Relaxed structures: Fm-3m YSb(100) on R3m KNO3(11-20)

8 cells of YSb(100) on 6 of KNO3(11-20), with [010] along [1-10-1]; the film is strained by +2.3% and −1.2% in the plane and +0.1% along its normal. The learned potential PET-MAD placed the film on the substrate, for up to three pairs of terminations. DFT then relaxed up to 6 Å on each side of the interface, with the rest of the substrate held and the rest of the film rigid, and the same atoms of each slab alone.

The slab of R3m KNO3(11-20) alone (42 K, 42 N and 126 O atoms), relaxed in r2SCAN+rVV10:
210
Lattice="-12.5098 0 0 5.8346 -12.3985 0 0 0 32" pbc="T T F"
O -7.565 -7.82 6.939
O -3.395 -7.82 6.939
O 0.775 -7.82 6.939
O -10.482 -1.62 6.939
O -6.312 -1.62 6.939
O -2.142 -1.62 6.939
K -2.558 -12.39 7.8
K 1.612 -12.39 7.8
K 5.782 -12.39 7.8
O -6.889 -9.697 7.793
O -2.719 -9.697 7.793
O 1.451 -9.697 7.793
K -5.475 -6.191 7.8
K -1.305 -6.191 7.8
K 2.865 -6.191 7.8
O -9.807 -3.498 7.793
O -5.637 -3.498 7.793
O -1.467 -3.498 7.793
N -7.584 -8.664 7.863
N -3.414 -8.664 7.863
N 0.756 -8.664 7.863
N -10.502 -2.465 7.863
N -6.332 -2.465 7.863
N -2.162 -2.465 7.863
O -8.283 -8.448 8.886
O -4.113 -8.448 8.886
O 0.057 -8.448 8.886
O -11.201 -2.249 8.886
O -7.031 -2.249 8.886
O -2.861 -2.249 8.886
O -4.729 -11.583 9.451
O -0.559 -11.583 9.451
O 3.611 -11.583 9.451
O -7.646 -5.384 9.451
O -3.476 -5.384 9.451
O 0.694 -5.384 9.451
N -4.257 -12.011 10.527
N -0.087 -12.011 10.527
N 4.083 -12.011 10.527
K -6.102 -9.366 10.533
K -1.932 -9.366 10.533
K 2.238 -9.366 10.533
O -6.214 -6.615 10.514
O -2.044 -6.615 10.514
O 2.126 -6.615 10.514
N -7.174 -5.812 10.527
N -3.004 -5.812 10.527
N 1.165 -5.812 10.527
K -9.02 -3.166 10.533
K -4.85 -3.166 10.533
K -0.68 -3.166 10.533
O -9.131 -0.415 10.514
O -4.961 -0.415 10.514
O -0.791 -0.415 10.514
O -4.713 -11.599 11.618
O -0.543 -11.599 11.618
O 3.627 -11.599 11.618
O -7.63 -5.399 11.618
O -3.46 -5.399 11.618
O 0.71 -5.399 11.618
O -8.252 -8.476 12.19
O -4.082 -8.476 12.19
O 0.088 -8.476 12.19
O -11.169 -2.277 12.19
O -6.999 -2.277 12.19
O -2.829 -2.277 12.19
O -6.828 -9.722 13.283
O -2.658 -9.722 13.283
O 1.512 -9.722 13.283
N -7.787 -8.903 13.283
N -3.617 -8.903 13.283
N 0.553 -8.903 13.283
K -5.482 -6.268 13.283
K -1.312 -6.268 13.283
K 2.858 -6.268 13.283
O -9.745 -3.522 13.283
O -5.575 -3.522 13.283
O -1.405 -3.522 13.283
N -10.705 -2.703 13.283
N -6.535 -2.703 13.283
N -2.365 -2.703 13.283
K -8.4 -0.068 13.283
K -4.23 -0.068 13.283
K -0.06 -0.068 13.283
O -8.252 -8.476 14.375
O -4.082 -8.476 14.375
O 0.088 -8.476 14.375
O -11.169 -2.277 14.375
O -6.999 -2.277 14.375
O -2.829 -2.277 14.375
O -4.708 -11.576 14.909
O -0.538 -11.576 14.909
O 3.631 -11.576 14.909
O -7.626 -5.377 14.909
O -3.456 -5.377 14.909
O 0.714 -5.377 14.909
N -4.244 -12.002 16.001
N -0.074 -12.002 16.001
N 4.096 -12.002 16.001
K -6.109 -9.367 16.001
K -1.939 -9.367 16.001
K 2.231 -9.367 16.001
O -6.202 -6.622 16.001
O -2.032 -6.622 16.001
O 2.138 -6.622 16.001
N -7.161 -5.803 16.001
N -2.991 -5.803 16.001
N 1.179 -5.803 16.001
K -9.026 -3.168 16.001
K -4.856 -3.168 16.001
K -0.686 -3.168 16.001
O -9.119 -0.423 16.001
O -4.949 -0.423 16.001
O -0.779 -0.423 16.001
O -4.708 -11.576 17.093
O -0.538 -11.576 17.093
O 3.631 -11.576 17.093
O -7.626 -5.377 17.093
O -3.456 -5.377 17.093
O 0.714 -5.377 17.093
O -8.252 -8.476 17.627
O -4.082 -8.476 17.627
O 0.088 -8.476 17.627
O -11.169 -2.277 17.627
O -6.999 -2.277 17.627
O -2.829 -2.277 17.627
O -6.828 -9.722 18.719
O -2.658 -9.722 18.719
O 1.512 -9.722 18.719
N -7.787 -8.903 18.719
N -3.617 -8.903 18.719
N 0.553 -8.903 18.719
K -5.482 -6.268 18.719
K -1.312 -6.268 18.719
K 2.858 -6.268 18.719
O -9.745 -3.522 18.719
O -5.575 -3.522 18.719
O -1.405 -3.522 18.719
N -10.705 -2.703 18.719
N -6.535 -2.703 18.719
N -2.365 -2.703 18.719
K -8.4 -0.068 18.719
K -4.23 -0.068 18.719
K -0.06 -0.068 18.719
O -8.252 -8.476 19.811
O -4.082 -8.476 19.811
O 0.088 -8.476 19.811
O -11.169 -2.277 19.811
O -6.999 -2.277 19.811
O -2.829 -2.277 19.811
O -4.704 -11.586 20.361
O -0.533 -11.586 20.361
O 3.636 -11.587 20.361
O -7.621 -5.387 20.361
O -3.451 -5.387 20.361
O 0.719 -5.387 20.361
K -6.112 -9.363 21.449
K -1.942 -9.363 21.45
K 2.228 -9.363 21.449
K -9.029 -3.163 21.449
K -4.859 -3.164 21.449
K -0.69 -3.164 21.449
N -4.247 -11.996 21.455
N -0.078 -11.996 21.455
N 4.092 -11.996 21.455
O -6.207 -6.607 21.473
O -2.038 -6.606 21.473
O 2.132 -6.607 21.473
N -7.165 -5.797 21.455
N -2.995 -5.797 21.456
N 1.175 -5.797 21.456
O -9.125 -0.407 21.473
O -4.955 -0.407 21.473
O -0.785 -0.407 21.473
O -4.715 -11.56 22.531
O -0.546 -11.559 22.532
O 3.624 -11.559 22.532
O -7.634 -5.36 22.531
O -3.464 -5.36 22.531
O 0.706 -5.36 22.531
O -8.294 -8.423 23.079
O -4.125 -8.422 23.078
O 0.045 -8.423 23.079
O -11.212 -2.225 23.076
O -7.042 -2.223 23.077
O -2.872 -2.224 23.077
N -7.572 -8.626 24.092
N -3.401 -8.626 24.089
N 0.768 -8.626 24.091
N -10.492 -2.425 24.091
N -6.321 -2.427 24.09
N -2.151 -2.427 24.09
K -2.537 -12.358 24.171
K 1.633 -12.358 24.17
K 5.803 -12.358 24.17
O -6.869 -9.658 24.156
O -2.698 -9.657 24.159
O 1.471 -9.657 24.157
K -5.455 -6.158 24.17
K -1.285 -6.158 24.17
K 2.885 -6.157 24.17
O -9.787 -3.455 24.158
O -5.616 -3.457 24.158
O -1.446 -3.456 24.158
O -7.538 -7.768 25.004
O -3.366 -7.77 25.004
O 0.804 -7.768 25.004
O -10.451 -1.571 25.007
O -6.282 -1.571 25.005
O -2.112 -1.571 25.005

The strained slab of Fm-3m YSb(100) alone (32 Sb and 32 Y atoms), relaxed in r2SCAN+rVV10:
64
Lattice="-12.5098 0 0 5.8346 -12.3985 0 0 0 23.04" pbc="T T F"
Sb -5.914 -10.534 6.783
Sb 0.341 -10.534 6.784
Sb -8.936 -7.434 6.783
Sb -2.681 -7.434 6.783
Sb -5.704 -4.334 6.784
Sb 0.551 -4.334 6.783
Sb -8.726 -1.235 6.784
Sb -2.471 -1.235 6.784
Y -2.787 -10.534 7.017
Y 3.468 -10.534 7.017
Y -5.809 -7.434 7.017
Y 0.446 -7.434 7.017
Y -8.832 -4.334 7.017
Y -2.577 -4.334 7.017
Y -11.854 -1.235 7.017
Y -5.599 -1.235 7.017
Y -5.915 -10.536 9.931
Y 0.34 -10.536 9.931
Y -8.937 -7.436 9.931
Y -2.682 -7.436 9.931
Y -5.705 -4.337 9.931
Y 0.55 -4.337 9.931
Y -8.727 -1.237 9.931
Y -2.472 -1.237 9.931
Sb -2.787 -10.536 10.018
Sb 3.468 -10.536 10.018
Sb -5.81 -7.436 10.018
Sb 0.445 -7.436 10.018
Sb -8.832 -4.337 10.018
Sb -2.577 -4.337 10.018
Sb -11.855 -1.237 10.018
Sb -5.6 -1.237 10.018
Sb -5.917 -10.539 13.026
Sb 0.338 -10.539 13.026
Sb -8.939 -7.439 13.026
Sb -2.684 -7.439 13.026
Sb -5.707 -4.34 13.026
Sb 0.548 -4.34 13.026
Sb -8.729 -1.24 13.026
Sb -2.474 -1.24 13.026
Y -2.789 -10.541 13.101
Y 3.466 -10.541 13.101
Y -5.811 -7.442 13.101
Y 0.444 -7.442 13.101
Y -8.833 -4.342 13.101
Y -2.579 -4.342 13.101
Y -11.856 -1.243 13.101
Y -5.601 -1.243 13.101
Y -5.921 -10.543 16.011
Y 0.334 -10.543 16.011
Y -8.943 -7.443 16.011
Y -2.688 -7.443 16.011
Y -5.71 -4.343 16.011
Y 0.544 -4.343 16.011
Y -8.733 -1.244 16.011
Y -2.478 -1.244 16.011
Sb -2.791 -10.541 16.254
Sb 3.464 -10.541 16.254
Sb -5.813 -7.442 16.254
Sb 0.442 -7.442 16.254
Sb -8.836 -4.342 16.254
Sb -2.581 -4.342 16.254
Sb -11.858 -1.242 16.254
Sb -5.603 -1.242 16.254
